Relaxed surfaces of Fe5Co6Al (Immm)

Miller indices refer to the conventional cell with roughly a = 4.0 Å, b = 5.7 Å, c = 12.1 Å. A slab's termination, or an adsorbate's site, needn't be the most stable one. Unless it was free, the lattice is the bulk crystal's, which may come from another functional.

A (123) slab (6 Al, 36 Co and 30 Fe atoms, net moment 147.3 μB), relaxed in r2SCAN:
72
Lattice="6.9526 0 0 0.0036 9.8267 0 0 0 24.2271" pbc="T T F"
Al 5.8 8.19 7.031
Fe 3.495 0.015 7.147
Co 5.845 0.856 7.131
Fe 1.169 1.652 7.097
Fe 5.785 3.265 7.128
Fe 3.467 4.907 7.092
Fe 1.163 6.548 7.113
Co 3.455 2.472 7.155
Co 1.161 4.096 7.186
Co 5.778 5.692 7.167
Co 3.445 7.343 7.173
Co 1.207 9.041 7.168
Fe 6.936 0 9.073
Co 2.293 0.812 9.109
Al 4.645 1.634 9.114
Co 0.036 2.464 9.113
Fe 2.339 3.277 9.104
Co 4.65 4.112 9.086
Fe 0.002 4.914 9.091
Co 2.301 5.743 9.081
Fe 4.64 6.549 9.087
Co 0.017 7.361 9.133
Fe 2.318 8.189 9.086
Co 4.634 8.985 9.132
Co 5.815 0.805 11.141
Fe 1.156 1.636 11.109
Co 3.464 2.432 11.138
Fe 5.776 3.277 11.099
Co 1.128 4.083 11.118
Al 3.479 4.911 11.114
Co 5.83 5.738 11.117
Fe 1.185 6.548 11.121
Co 3.496 7.387 11.087
Fe 5.807 8.184 11.11
Co 1.15 9.017 11.087
Fe 3.482 9.82 11.11
Co 2.336 0.835 13.089
Fe 4.645 1.631 13.118
Co 6.938 2.462 13.086
Fe 2.322 3.274 13.117
Co 4.654 4.076 13.14
Fe 6.95 4.91 13.118
Co 2.308 5.706 13.14
Fe 4.619 6.546 13.106
Co 6.927 7.355 13.11
Al 2.325 8.183 13.113
Co 4.676 9.011 13.109
Fe 0.028 9.816 13.128
Co 5.765 0.803 15.114
Al 1.156 1.633 15.113
Co 3.508 2.455 15.118
Co 1.17 4.109 15.095
Fe 3.486 4.904 15.141
Co 5.787 5.733 15.095
Fe 1.164 6.545 15.141
Co 3.503 7.35 15.146
Fe 5.802 8.179 15.136
Co 1.154 8.982 15.141
Fe 3.465 9.816 15.123
Fe 5.817 3.267 15.155
Co 4.643 8.997 17.041
Fe 0.015 0.002 17.099
Co 2.345 0.795 17.073
Fe 4.631 1.614 17.13
Co 6.908 2.41 17.096
Fe 2.305 3.251 17.08
Co 4.597 4.052 17.059
Co 2.359 5.75 17.054
Fe 4.641 6.545 17.114
Co 0.026 7.402 17.06
Fe 2.337 8.187 17.136
Al 0.004 4.903 17.196

A (001) slab (2 Al, 12 Co and 10 Fe atoms, net moment 49.1 μB), relaxed in r2SCAN with the first 8 atoms held:
24
Lattice="4.0107 0 0 0 5.6764 0 0 0 24.2005" pbc="T T F"
Fe 2.005 0 11.078
Co 0 1.401 11.057
Fe 2.005 2.838 11.109
Co 0 4.276 11.057
Fe 0 0 13.092
Co 2.005 1.384 13.092
Al 0 2.838 13.092
Co 2.005 4.293 13.092
Al 2.005 0 6.992
Fe 2.005 2.838 7.113
Co 0 1.444 7.151
Co 0 4.233 7.151
Fe 0 0 9.05
Co 2.005 1.434 9.108
Fe 0 2.838 9.07
Co 2.005 4.243 9.108
Fe 2.005 0 15.119
Co 0 1.4 15.122
Fe 2.005 2.838 15.089
Co 0 4.276 15.122
Co 2.005 1.424 17.021
Co 2.005 4.252 17.021
Fe 0 0 17.104
Fe 0 2.838 17.094

A (100) slab (6 Al, 36 Co and 30 Fe atoms, net moment 147.2 μB), relaxed in r2SCAN:
72
Lattice="5.6764 0 0 0 12.0437 0 0 0 24.1668" pbc="T T F"
Al 0 6.022 6.988
Co 1.391 0 7.128
Co 4.285 0 7.128
Fe 0 1.997 7.076
Fe 2.838 1.981 7.109
Co 1.434 3.964 7.148
Co 4.243 3.964 7.148
Fe 2.838 6.022 7.091
Co 1.434 8.08 7.148
Co 4.243 8.08 7.148
Fe 0 10.047 7.076
Fe 2.838 10.063 7.109
Fe 0 0 9.067
Al 2.838 0 9.096
Co 1.398 2.029 9.089
Co 4.278 2.029 9.089
Fe 0 4.038 9.06
Fe 2.838 4.001 9.062
Co 1.454 6.022 9.066
Co 4.223 6.022 9.066
Fe 0 8.005 9.06
Fe 2.838 8.042 9.062
Co 1.398 10.015 9.089
Co 4.278 10.015 9.089
Co 1.384 0 11.091
Co 4.293 0 11.091
Fe 0 2.013 11.086
Fe 2.838 1.986 11.088
Co 1.439 3.987 11.084
Co 4.238 3.987 11.084
Al 0 6.022 11.074
Fe 2.838 6.022 11.067
Co 1.439 8.057 11.084
Co 4.238 8.057 11.084
Fe 0 10.031 11.086
Fe 2.838 10.058 11.088
Fe 0 0 13.1
Al 2.838 0 13.093
Co 1.4 2.035 13.082
Co 4.277 2.035 13.082
Fe 0 4.036 13.079
Fe 2.838 4.009 13.081
Co 1.455 6.022 13.075
Co 4.222 6.022 13.075
Fe 0 8.008 13.079
Fe 2.838 8.035 13.081
Co 1.4 10.008 13.082
Co 4.277 10.008 13.082
Co 1.384 0 15.1
Co 4.292 0 15.1
Fe 0 2.02 15.104
Fe 2.838 1.984 15.107
Co 1.44 3.993 15.078
Co 4.236 3.993 15.078
Al 0 6.022 15.071
Fe 2.838 6.022 15.1
Co 1.44 8.051 15.078
Co 4.236 8.051 15.078
Fe 0 10.023 15.104
Fe 2.838 10.06 15.107
Co 1.405 2.058 17.019
Co 4.272 2.058 17.019
Co 1.447 6.022 17.039
Co 4.229 6.022 17.039
Co 1.405 9.985 17.019
Co 4.272 9.985 17.019
Fe 0 0 17.075
Fe 0 4.041 17.057
Fe 2.838 4.025 17.091
Fe 0 8.003 17.057
Fe 2.838 8.018 17.091
Al 2.838 0 17.178

A (112) slab (4 Al, 24 Co and 20 Fe atoms, net moment 99.6 μB), relaxed in r2SCAN with the first 18 atoms held:
48
Lattice="6.9526 0 0 1.1604 6.8528 0 0 0 25.3872" pbc="T T F"
Co 5.782 4.865 10.685
Fe 1.141 5.679 10.895
Co 3.448 6.448 11.142
Al 4.637 0.388 11.386
Co 6.987 1.181 11.63
Fe 2.341 1.951 11.877
Co 4.653 2.764 12.088
Fe 6.961 3.52 12.348
Co 2.304 4.322 12.562
Fe 4.639 5.086 12.825
Co 6.974 5.851 13.087
Fe 2.317 6.653 13.301
Co 3.465 0.556 13.562
Fe 5.776 1.369 13.772
Co 1.131 2.139 14.02
Al 3.48 2.932 14.264
Co 5.83 3.725 14.507
Fe 1.184 4.494 14.755
Fe 6.917 0.007 7.187
Co 2.265 0.813 7.47
Fe 4.598 1.539 7.584
Co 6.901 2.245 7.844
Fe 2.288 3.14 8.038
Co 4.573 3.838 8.341
Al 6.928 4.686 8.433
Co 2.341 5.498 8.746
Fe 4.666 6.237 8.942
Co 5.797 0.203 9.212
Fe 1.159 0.981 9.487
Co 3.447 1.773 9.697
Fe 5.79 2.548 9.944
Co 1.171 3.323 10.208
Fe 3.473 4.115 10.413
Co 3.485 5.308 14.972
Fe 5.806 6.056 15.239
Co 6.952 0.004 15.428
Fe 2.328 0.778 15.718
Co 4.671 1.554 15.946
Fe 6.993 2.352 16.177
Co 2.321 3.103 16.445
Fe 4.621 3.939 16.658
Co 6.896 4.696 16.861
Al 2.327 5.453 17.216
Co 4.704 6.334 17.341
Fe 5.83 0.205 17.562
Co 1.17 1.008 17.775
Fe 3.571 1.794 18.017
Co 5.928 2.57 18.182

A (121) slab (5 Al, 30 Co and 25 Fe atoms, net moment 124.1 μB), relaxed in r2SCAN:
60
Lattice="6.9526 0 0 -2.3218 8.6672 0 0 0 24.776" pbc="T T F"
Co 3.489 0.994 7.207
Fe 4.68 3.183 7.162
Co -1.161 5.299 7.246
Fe 0.023 7.517 7.185
Al 1.12 1.279 7.772
Co 2.396 3.433 7.852
Fe 3.475 5.589 7.858
Co 4.656 7.718 7.927
Fe 2.327 8.022 8.532
Co 5.756 1.534 8.601
Fe 0.027 3.689 8.574
Co 1.137 5.89 8.561
Fe 3.456 1.876 9.35
Co 4.672 4.028 9.365
Fe -1.151 6.199 9.368
Co 0.02 8.353 9.385
Co 1.14 2.141 10.14
Al 2.307 4.329 10.113
Co 3.486 6.508 10.09
Fe 4.626 8.666 10.104
Co 4.617 0.319 10.847
Fe 5.787 2.468 10.856
Co -0.036 4.638 10.885
Fe 1.176 6.795 10.862
Fe 2.324 0.623 11.636
Fe 4.612 4.971 11.639
Co -1.128 7.12 11.63
Co 3.494 2.771 11.656
Co 0.015 0.943 12.365
Fe 1.157 3.094 12.388
Co 2.299 5.245 12.411
Al 3.472 7.427 12.388
Fe 4.654 1.217 13.137
Co 5.772 3.416 13.12
Fe -0.01 5.565 13.14
Co 1.12 7.735 13.146
Co 2.35 1.55 13.891
Fe 3.479 3.72 13.92
Co 4.649 5.869 13.929
Fe -1.185 8.06 13.914
Co 1.174 4.046 14.636
Al 0.007 1.859 14.663
Fe 2.318 6.189 14.672
Co 3.458 8.347 14.686
Co 4.594 2.16 15.412
Fe -1.143 4.312 15.426
Co -0.028 6.501 15.391
Fe 1.143 8.656 15.408
Co 1.177 0.297 16.215
Fe 2.287 2.499 16.202
Co 3.51 4.653 16.175
Fe 4.618 6.833 16.244
Co 2.289 7.137 16.849
Fe 5.792 0.598 16.918
Co -0.083 2.755 16.924
Al 1.194 4.909 17.004
Co 3.475 0.889 17.53
Fe 4.586 3.005 17.614
Co -1.176 5.194 17.569
Fe -0.031 7.338 17.591

A (114) slab (5 Al, 30 Co and 25 Fe atoms, net moment 124.5 μB), relaxed in r2SCAN with the first 22 atoms held:
60
Lattice="6.9503 0 0 1.1536 8.8983 0 0 0 25.0208" pbc="T T F"
Al 1.157 5.281 10.566
Co 4.619 2.103 10.723
Fe 2.314 7.829 10.918
Co 5.762 4.693 11.107
Fe 2.318 1.507 11.301
Co 6.933 7.269 11.503
Fe 3.475 4.075 11.675
Co 6.967 0.881 11.846
Fe 4.632 6.644 12.049
Co 1.188 3.457 12.243
Fe 4.636 0.322 12.431
Co 2.331 6.048 12.626
Al 5.793 2.869 12.783
Co 3.458 8.59 12.94
Fe 6.95 5.417 13.135
Co 3.448 2.282 13.323
Fe 1.157 7.994 13.517
Co 4.619 4.858 13.72
Fe 1.161 1.664 13.891
Co 5.806 7.368 14.063
Fe 2.318 4.232 14.266
Co 5.824 1.046 14.459
Co 3.581 3.18 7.188
Fe 0.05 0.041 7.36
Co 4.679 5.708 7.55
Fe 1.188 2.575 7.667
Co 5.883 8.262 7.861
Fe 2.354 5.141 8.039
Co 5.821 1.918 8.199
Al 3.478 7.702 8.288
Co 6.953 4.492 8.531
Fe 3.491 1.331 8.681
Co 1.148 7.118 8.883
Fe 4.663 3.914 9.065
Co 1.159 0.781 9.287
Fe 5.813 6.476 9.43
Co 2.342 3.288 9.637
Fe 5.784 0.158 9.823
Co 3.499 5.876 10.041
Fe 6.945 2.747 10.196
Co 4.639 8.457 10.406
Fe 3.48 6.804 14.676
Co 6.974 3.628 14.84
Al 3.478 0.443 14.971
Co 1.141 6.186 15.161
Fe 4.643 3.006 15.352
Co 2.276 8.776 15.544
Fe 5.76 5.579 15.734
Co 2.282 2.44 15.932
Fe 6.953 8.179 16.161
Co 3.463 4.937 16.276
Fe 6.924 1.826 16.537
Co 4.654 7.556 16.647
Fe 1.137 4.387 16.853
Co 4.594 1.26 16.966
Al 2.286 6.938 17.247
Co 5.772 3.793 17.291
Fe 2.345 0.59 17.456
Co 6.728 6.272 17.673
Fe 3.439 3.137 17.824

A (101) slab (6 Al, 36 Co and 30 Fe atoms, net moment 149.3 μB), relaxed in r2SCAN:
72
Lattice="5.6764 0 0 0 12.6939 0 0 0 25.5558" pbc="T T F"
Al 0 6.365 7.123
Fe 2.838 6.381 7.18
Co 1.408 1.879 7.81
Co 4.269 1.879 7.81
Co 1.44 8.238 7.813
Co 4.236 8.238 7.813
Fe 2.838 3.728 8.331
Fe 0 10.156 8.328
Fe 0 3.767 8.355
Fe 2.838 10.147 8.374
Co 1.407 12.074 8.948
Co 4.269 12.074 8.948
Co 1.454 5.668 8.973
Co 4.223 5.668 8.973
Fe 2.838 1.233 9.587
Fe 0 1.253 9.585
Fe 0 7.589 9.615
Fe 2.838 7.611 9.628
Co 1.438 3.147 10.245
Co 4.238 3.147 10.245
Co 1.398 9.501 10.232
Co 4.279 9.501 10.232
Fe 0 11.447 10.824
Al 0 5.075 10.895
Fe 2.838 5.067 10.889
Al 2.838 11.442 10.851
Co 1.399 0.667 11.526
Co 4.277 0.667 11.526
Co 1.438 7.001 11.534
Co 4.238 7.001 11.534
Fe 0 8.889 12.136
Fe 2.838 8.914 12.144
Fe 2.838 2.533 12.152
Fe 0 2.56 12.157
Co 1.455 4.441 12.799
Co 4.222 4.441 12.799
Co 1.383 10.799 12.756
Co 4.293 10.799 12.756
Fe 0 0.012 13.403
Fe 0 6.325 13.412
Fe 2.838 6.351 13.42
Fe 2.838 12.679 13.398
Co 1.439 1.879 14.03
Co 4.237 1.879 14.03
Co 1.4 8.238 14.022
Co 4.277 8.238 14.022
Al 0 3.798 14.705
Fe 2.838 3.793 14.732
Fe 0 10.172 14.667
Al 2.838 10.164 14.661
Co 1.441 5.739 15.324
Co 4.236 5.739 15.324
Co 1.4 12.093 15.311
Co 4.277 12.093 15.311
Fe 0 7.628 15.928
Fe 2.838 7.651 15.94
Fe 0 1.313 15.969
Fe 2.838 1.293 15.971
Co 1.431 3.165 16.608
Co 4.245 3.165 16.608
Co 1.385 9.571 16.583
Co 4.292 9.571 16.583
Fe 0 5.092 17.182
Fe 2.838 5.083 17.228
Fe 0 11.512 17.225
Fe 2.838 11.473 17.201
Co 1.43 0.666 17.746
Co 4.246 0.666 17.746
Co 1.398 7.001 17.742
Co 4.278 7.001 17.742
Fe 0 8.859 18.376
Al 2.838 8.875 18.433

A (011) slab (2 Al, 12 Co and 10 Fe atoms, net moment 50.8 μB), relaxed in r2SCAN with the first 10 atoms held:
24
Lattice="4.0107 0 0 2.0054 6.6572 0 0 0 23.9392" pbc="T T F"
Fe 2.005 3.004 10.044
Co 2.005 5.413 10.456
Al 4.011 1.21 10.889
Co 4.011 3.664 11.322
Fe 4.011 6.073 11.735
Co 2.005 1.83 12.205
Fe 2.005 4.241 12.598
Co 2.005 6.639 13.057
Fe 4.011 2.42 13.456
Co 4.011 4.858 13.856
Co 4.011 5.924 7.168
Fe 2.005 1.742 7.546
Co 2.005 4.249 7.953
Fe 2.005 6.637 8.325
Co 4.011 2.406 8.69
Fe 4.011 4.795 9.159
Co 2.005 0.582 9.58
Fe 2.005 0.592 14.302
Co 2.005 3.012 14.702
Fe 2.005 5.413 15.24
Co 4.011 1.208 15.613
Al 4.011 3.682 16.069
Co 4.011 6.182 16.349
Fe 2.005 1.899 16.742

A (213) slab (6 Al, 36 Co and 30 Fe atoms, net moment 150.1 μB), relaxed in r2SCAN with the first 27 atoms held:
72
Lattice="6.9526 0 0 -3.4751 11.5272 0 0 0 25.2239" pbc="T T F"
Fe 3.473 3.143 10.899
Fe 2.326 6.982 10.904
Al 1.162 10.826 10.901
Co 0.034 0.006 11.335
Co 5.782 3.809 11.34
Co 4.622 7.705 11.311
Fe 1.141 4.544 11.746
Fe 2.341 0.689 11.767
Fe 0.004 8.38 11.757
Co 4.653 1.424 12.174
Co 3.448 5.228 12.178
Co 2.338 9.055 12.202
Fe 0.009 2.091 12.615
Al -1.155 5.935 12.612
Fe -2.319 9.779 12.609
Co 2.304 2.814 13.022
Co 1.195 6.642 13.046
Co -0.01 10.445 13.05
Fe 4.639 3.489 13.467
Fe 3.502 7.325 13.478
Fe 2.301 11.18 13.457
Co 1.131 0.336 13.889
Co 0.021 4.164 13.912
Co -1.14 8.06 13.884
Al 3.48 1.043 14.323
Fe 2.317 4.887 14.32
Fe 1.169 8.726 14.325
Co 2.235 0.669 7.217
Fe 4.514 1.334 7.559
Co -0.027 2.005 7.951
Co -2.308 9.777 8.024
Fe 2.28 2.779 8.38
Fe -0.035 10.457 8.394
Fe 1.121 6.64 8.465
Co 4.554 3.399 8.809
Co 2.297 11.178 8.765
Co 3.443 7.365 8.856
Al -0.04 4.208 9.115
Fe 1.112 0.325 9.184
Fe -1.193 8.023 9.181
Co 3.431 1.051 9.625
Co 2.326 4.9 9.608
Co 1.137 8.692 9.594
Fe 5.789 1.731 10.017
Fe 4.654 5.592 9.978
Fe 3.44 9.428 10.02
Co 1.163 2.432 10.5
Co 0.012 6.31 10.462
Co -1.187 10.11 10.495
Co 5.827 1.762 14.744
Co 3.479 9.433 14.724
Co 4.626 5.554 14.776
Fe 1.184 2.433 15.19
Fe -0.031 6.288 15.236
Fe -1.146 10.123 15.194
Co 3.537 3.178 15.582
Co 2.301 6.963 15.62
Co 1.207 10.818 15.605
Fe 0.045 0.014 16.025
Fe -1.115 3.848 16.082
Al -2.283 7.655 16.122
Co 1.201 4.525 16.371
Co 0.083 8.474 16.42
Co 2.347 0.665 16.491
Fe 3.456 5.223 16.801
Fe 2.362 9.085 16.843
Fe 4.676 1.437 16.857
Co 0.004 2.069 17.216
Co -2.28 9.877 17.267
Al 2.383 2.797 17.642
Fe 0.14 10.506 17.682
Co 2.444 11.205 18.011

A (213) slab (6 Al, 36 Co and 30 Fe atoms, net moment 148.5 μB), relaxed in r2SCAN with the first 30 atoms held:
72
Lattice="6.9526 0 0 -3.4751 11.5272 0 0 0 25.669" pbc="T T F"
Co 1.178 2.42 10.936
Co 0.017 6.316 10.908
Co -1.187 10.119 10.912
Fe 3.473 3.143 11.344
Fe 2.326 6.982 11.349
Al 1.162 10.826 11.346
Co 0.034 0.006 11.78
Co 5.782 3.809 11.785
Co 4.622 7.705 11.757
Fe 2.341 0.689 12.212
Fe 1.141 4.544 12.191
Fe 0.004 8.38 12.202
Co 4.653 1.424 12.619
Co 3.448 5.228 12.623
Co 2.338 9.055 12.647
Fe 0.009 2.091 13.06
Al -1.155 5.935 13.057
Fe -2.319 9.779 13.054
Co 2.304 2.814 13.467
Co 1.195 6.642 13.491
Co -0.01 10.445 13.495
Fe 4.639 3.489 13.912
Fe 3.502 7.325 13.923
Fe 2.301 11.18 13.902
Co 1.131 0.336 14.334
Co -1.14 8.06 14.329
Co 0.021 4.164 14.358
Al 3.48 1.043 14.768
Fe 2.317 4.887 14.765
Fe 1.169 8.726 14.77
Fe 3.393 11.487 7.204
Co 2.248 0.679 7.668
Fe 4.561 1.356 7.946
Al 2.305 9.056 7.975
Co -0.076 1.975 8.376
Co -2.345 9.799 8.47
Fe 2.284 2.783 8.793
Fe -0.031 10.445 8.76
Fe 1.2 6.649 8.876
Co 2.279 11.191 9.203
Co 4.573 3.397 9.27
Co 3.468 7.358 9.316
Al -0.019 4.214 9.561
Fe -1.17 8.013 9.59
Fe 1.134 0.342 9.658
Co 3.436 1.05 10.055
Co 2.348 4.907 10.05
Co 1.12 8.697 10.069
Fe 4.68 5.583 10.427
Fe 5.787 1.751 10.492
Fe 3.456 9.43 10.502
Co 5.831 1.757 15.169
Co 4.614 5.548 15.202
Co 3.479 9.446 15.16
Fe -0.019 6.283 15.63
Fe -1.148 10.133 15.646
Fe 1.203 2.445 15.662
Co 3.491 3.157 16.018
Co 2.258 6.981 16.003
Co 1.204 10.811 16.034
Fe 0.055 0.017 16.478
Fe -1.125 3.844 16.462
Al 4.646 7.634 16.526
Co 1.184 4.538 16.783
Co 2.343 0.679 16.907
Co 0.071 8.457 16.874
Fe 4.678 1.399 17.258
Fe 2.361 9.102 17.276
Co -0.023 2.083 17.635
Co -2.305 9.822 17.686
Fe 0.109 10.521 18.104
Co 2.397 11.192 18.442

A (116) slab (6 Al, 36 Co and 30 Fe atoms, net moment 151.7 μB), relaxed in r2SCAN with the first 27 atoms held:
72
Lattice="6.9503 0 0 3.468 11.5251 0 0 0 24.4165" pbc="T T F"
Co 1.178 0.333 10.493
Co 6.923 4.216 10.501
Co 5.806 8.045 10.541
Fe 4.636 3.5 10.939
Fe 3.475 7.329 10.919
Fe 9.265 11.196 10.96
Co 6.933 10.48 11.338
Co 2.349 2.784 11.378
Co 8.094 6.667 11.385
Al 6.954 2.103 11.795
Fe 5.793 5.948 11.8
Fe 4.632 9.784 11.79
Co 4.609 1.423 12.212
Co 9.282 9.065 12.204
Co 3.492 5.252 12.252
Fe 8.111 4.536 12.63
Fe 2.322 0.707 12.651
Fe 6.95 8.403 12.671
Co 4.619 7.687 13.049
Co 5.78 3.874 13.097
Co 3.502 11.516 13.089
Fe 3.479 3.156 13.512
Fe 2.318 6.991 13.501
Al 8.108 10.836 13.506
Co 6.967 6.272 13.916
Co 5.762 10.155 13.924
Co 1.178 2.46 13.964
Co 7.091 2.135 7.237
Co 5.965 5.941 7.23
Fe 4.733 1.412 7.588
Fe 3.559 5.269 7.629
Fe 9.293 9.123 7.648
Co 8.065 4.527 7.931
Co 2.318 0.754 8.03
Co 7.027 8.337 8.029
Al 4.644 7.749 8.299
Fe 0.041 0.005 8.383
Fe 5.814 3.846 8.357
Co 3.531 3.137 8.744
Co 2.34 7.025 8.758
Co 8.126 10.844 8.778
Fe 5.781 10.121 9.126
Fe 1.193 2.488 9.24
Fe 7.005 6.285 9.226
Co 5.785 1.743 9.638
Co 4.669 5.593 9.665
Co 3.455 9.459 9.678
Fe 3.468 1.045 10.062
Al 2.316 4.896 10.072
Fe 8.088 8.742 10.081
Fe 5.811 1.741 14.349
Fe 4.637 5.614 14.408
Fe 3.476 9.448 14.354
Co 2.287 4.893 14.739
Co 3.456 1.072 14.802
Co 8.12 8.725 14.807
Fe 6.926 4.167 15.215
Fe 1.167 0.396 15.316
Al 5.796 8.014 15.317
Co 4.619 3.462 15.636
Co 3.405 7.379 15.646
Co 9.255 11.187 15.703
Fe 8.096 6.613 16.036
Fe 6.899 10.482 16.014
Fe 2.297 2.795 16.066
Co 6.921 2.144 16.417
Co 4.529 9.83 16.388
Co 5.793 5.778 16.467
Fe 4.597 1.376 16.797
Fe 9.211 9.1 16.837
Al 3.374 5.244 16.899
Co 7.955 4.494 17.238

A (001) slab with H added as an adsorbate (4 Al, 24 Co, 20 Fe and 1 H atoms, net moment 94.2 μB), relaxed in RPBE with the first 32 atoms held:
49
Lattice="4.0675 5.7578 0 -4.0675 5.7578 0 0 0 24.3332" pbc="T T F"
Fe 0 0 5.816
Fe 0 2.879 5.824
Fe 0 5.758 5.816
Fe 0 8.637 5.824
Co -2.034 4.313 5.957
Co 2.034 4.313 5.957
Co -2.034 7.203 5.957
Co 2.034 7.203 5.957
Co 0 1.421 7.848
Co 0 4.336 7.848
Co 0 7.179 7.848
Co 0 10.094 7.848
Fe -2.034 2.879 7.881
Fe 2.034 2.879 7.881
Fe -2.034 5.758 7.855
Fe 2.034 5.758 7.855
Fe 0 0 9.908
Al 0 2.879 9.908
Co -2.034 4.349 9.908
Co 2.034 4.349 9.908
Fe 0 5.758 9.908
Co -2.034 7.167 9.908
Co 2.034 7.167 9.908
Al 0 8.637 9.908
Fe -2.034 2.879 11.925
Fe 2.034 2.879 11.925
Fe -2.034 5.758 11.949
Fe 2.034 5.758 11.949
Co 0 1.423 11.967
Co 0 4.334 11.967
Co 0 7.181 11.967
Co 0 10.092 11.967
Co -2.034 4.304 13.949
Co 2.034 7.212 13.949
Fe 0.001 0.003 14.004
Fe 0.002 2.879 13.962
Co 2.032 4.306 13.951
Fe 0.001 5.755 14.004
Co -2.036 7.21 13.951
Fe 0.004 8.637 13.988
Co -0.003 1.483 15.906
Co -0.003 4.275 15.906
Co -0.005 7.217 15.889
Co -0.005 10.056 15.889
Fe -2.016 8.637 16.002
Fe 2.026 8.637 16.019
Al -2.039 5.755 16.11
Al 2.028 5.761 16.11
H -0.402 2.879 16.901

A (001) slab with H added as an adsorbate (4 Al, 24 Co, 20 Fe and 1 H atoms, net moment 94.2 μB), relaxed in RPBE with the first 32 atoms held:
49
Lattice="4.0675 5.7578 0 -4.0675 5.7578 0 0 0 24.3332" pbc="T T F"
Fe 0 0 5.816
Fe 0 2.879 5.824
Fe 0 5.758 5.816
Fe 0 8.637 5.824
Co -2.034 4.313 5.957
Co 2.034 4.313 5.957
Co -2.034 7.203 5.957
Co 2.034 7.203 5.957
Co 0 1.421 7.848
Co 0 4.336 7.848
Co 0 7.179 7.848
Co 0 10.094 7.848
Fe -2.034 2.879 7.881
Fe 2.034 2.879 7.881
Fe -2.034 5.758 7.855
Fe 2.034 5.758 7.855
Fe 0 0 9.908
Al 0 2.879 9.908
Co -2.034 4.349 9.908
Co 2.034 4.349 9.908
Fe 0 5.758 9.908
Co -2.034 7.167 9.908
Co 2.034 7.167 9.908
Al 0 8.637 9.908
Fe -2.034 2.879 11.925
Fe 2.034 2.879 11.925
Fe -2.034 5.758 11.949
Fe 2.034 5.758 11.949
Co 0 1.423 11.967
Co 0 4.334 11.967
Co 0 7.181 11.967
Co 0 10.092 11.967
Fe 0 2.879 13.955
Co -2.033 4.303 13.952
Co 2.033 4.303 13.952
Fe 0 5.761 13.995
Co -2.035 7.212 13.952
Co 2.035 7.212 13.952
Fe 0 8.637 13.99
Fe 0 11.513 13.996
Co 0 1.469 15.892
Co 0 4.29 15.892
Co 0 7.218 15.888
Co 0 10.055 15.888
Fe -2.03 2.879 16.027
Fe 2.03 2.879 16.027
Al -2.031 5.758 16.106
Al 2.031 5.758 16.106
H 0 2.879 16.893

A (001) slab with H added as an adsorbate (4 Al, 24 Co, 20 Fe and 1 H atoms, net moment 94.3 μB), relaxed in RPBE with the first 32 atoms held:
49
Lattice="4.0675 5.7578 0 -4.0675 5.7578 0 0 0 24.3332" pbc="T T F"
Al -2.034 5.758 5.721
Al 2.034 5.758 5.721
Fe -2.034 2.879 5.837
Fe 2.034 2.879 5.837
Co 0 1.458 5.934
Co 0 4.3 5.934
Co 0 7.216 5.934
Co 0 10.058 5.934
Fe 0 0 7.832
Fe 0 2.879 7.841
Fe 0 5.758 7.832
Fe 0 8.637 7.841
Co -2.034 4.305 7.883
Co 2.034 4.305 7.883
Co -2.034 7.211 7.883
Co 2.034 7.211 7.883
Co 0 1.423 9.866
Fe -2.034 2.879 9.908
Fe 2.034 2.879 9.908
Co 0 4.334 9.866
Fe -2.034 5.758 9.884
Fe 2.034 5.758 9.884
Co 0 7.181 9.866
Co 0 10.092 9.866
Fe 0 0 11.925
Al 0 2.879 11.925
Co -2.034 4.349 11.925
Co 2.034 4.349 11.925
Fe 0 5.758 11.925
Co -2.034 7.167 11.925
Co 2.034 7.167 11.925
Al 0 8.637 11.925
Fe 2.032 2.876 13.948
Fe 2.029 8.639 13.946
Co -0.002 1.422 13.977
Co -0.001 4.325 13.991
Fe -2.034 5.76 13.972
Fe 2.029 5.754 13.971
Co 0.009 7.178 13.989
Co 0.001 10.102 13.99
Co -2.044 4.328 15.864
Co 2.023 4.295 15.862
Co -2.017 7.201 15.867
Co 2.032 7.201 15.895
Fe -0.006 2.88 16.03
Fe 0.002 5.752 16.014
Fe 4.061 5.755 16.033
Fe 0.003 8.639 16.007
H -0.708 1.437 16.983

A (001) slab (4 Al, 24 Co and 20 Fe atoms, net moment 94.4 μB), relaxed in RPBE with the first 32 atoms held:
48
Lattice="4.0675 5.7578 0 -4.0675 5.7578 0 0 0 24.3332" pbc="T T F"
Fe 0 0 5.816
Fe 0 2.879 5.824
Fe 0 5.758 5.816
Fe 0 8.637 5.824
Co -2.034 4.313 5.957
Co 2.034 4.313 5.957
Co -2.034 7.203 5.957
Co 2.034 7.203 5.957
Co 0 1.421 7.848
Co 0 4.336 7.848
Co 0 7.179 7.848
Co 0 10.094 7.848
Fe -2.034 2.879 7.881
Fe 2.034 2.879 7.881
Fe -2.034 5.758 7.855
Fe 2.034 5.758 7.855
Fe 0 0 9.908
Al 0 2.879 9.908
Co -2.034 4.349 9.908
Co 2.034 4.349 9.908
Fe 0 5.758 9.908
Co -2.034 7.167 9.908
Co 2.034 7.167 9.908
Al 0 8.637 9.908
Fe -2.034 2.879 11.925
Fe 2.034 2.879 11.925
Fe -2.034 5.758 11.949
Fe 2.034 5.758 11.949
Co 0 1.423 11.967
Co 0 4.334 11.967
Co 0 7.181 11.967
Co 0 10.092 11.967
Co -2.034 4.304 13.948
Co 2.034 4.304 13.948
Co -2.034 7.211 13.948
Co 2.034 7.211 13.948
Fe 0 0 13.998
Fe 0 2.879 13.99
Fe 0 5.758 13.998
Fe 0 8.637 13.989
Co -0.001 1.457 15.894
Co -0.001 4.301 15.894
Co -0.001 7.216 15.895
Co -0.001 10.057 15.895
Fe -2.033 2.879 15.993
Fe 2.033 2.879 15.992
Al -2.034 5.758 16.107
Al 2.033 5.758 16.107
